Relaxed structures: P63/mmc NbSe2(0001) on Pnma SrZnO2(001)

2 cells of NbSe2(0001) on 1 of SrZnO2(001), with [11-20] along [010]; the film is strained by −3.5% and −3.9% in the plane and +2.3% along its normal. The learned potential PET-MAD placed the film on the substrate, for up to three pairs of terminations. DFT then relaxed up to 6 Å on each side of the interface, with the rest of the substrate held and the rest of the film rigid, and the same atoms of each slab alone.

The interface (4 Nb, 16 O, 8 Se, 8 Sr and 8 Zn atoms), relaxed in r2SCAN+rVV10:
44
Lattice="3.3329 0 0 0 5.7911 0 0 0 48" pbc="T T F"
O 2.5 4.408 7.394
Zn 0.834 3.937 8.092
Sr 2.5 0.884 8.347
O 0.832 2.442 9.393
O 0.831 5.423 9.717
Sr 2.5 3.903 10.832
Zn 0.834 1.105 10.955
O 2.501 1.493 11.931
O 0.833 4.286 12.818
Zn 2.5 4.606 13.836
Sr 0.833 1.783 13.85
O 2.5 0.29 15.105
O 2.5 3.185 15.277
Zn 2.5 1.711 16.547
Sr 0.833 4.679 16.533
O 0.833 1.391 17.564
O 2.5 4.4 18.477
Sr 2.5 1.112 19.509
Zn 0.833 4.08 19.495
O 0.833 2.606 20.764
O 0.833 5.501 20.936
Zn 0.833 1.185 22.206
Sr 2.5 4.008 22.192
O 2.5 1.505 23.223
O 0.832 4.287 24.11
Zn 2.499 4.69 25.09
Sr 0.832 1.878 25.184
O 2.498 0.363 26.332
O 2.498 3.353 26.634
Sr 0.832 4.857 27.763
Zn 2.498 1.835 27.868
O 0.831 1.374 28.556
Se 0.822 3.215 30.83
Se 2.489 0.277 30.866
Nb 2.489 2.235 32.528
Nb 0.823 5.139 32.601
Se 0.822 3.185 34.244
Se 2.489 0.323 34.281
Se 0.821 1.256 37.265
Se 2.488 4.151 37.265
Nb 2.487 2.221 38.959
Nb 0.821 5.117 38.959
Se 0.821 1.253 40.677
Se 2.487 4.148 40.677

The strained slab of P63/mmc NbSe2(0001) alone (4 Nb and 8 Se atoms), relaxed in r2SCAN+rVV10:
12
Lattice="3.3329 0 0 0 5.7911 0 0 0 23.04" pbc="T T F"
Se 2.485 0.296 6.628
Se 0.82 3.192 6.629
Nb 2.486 2.223 8.346
Nb 0.818 5.12 8.347
Se 2.484 0.294 10.04
Se 0.819 3.19 10.041
Se 0.814 1.285 12.999
Se 2.481 4.18 12.999
Nb 2.481 2.251 14.694
Nb 0.814 5.146 14.694
Se 0.814 1.282 16.412
Se 2.481 4.177 16.412
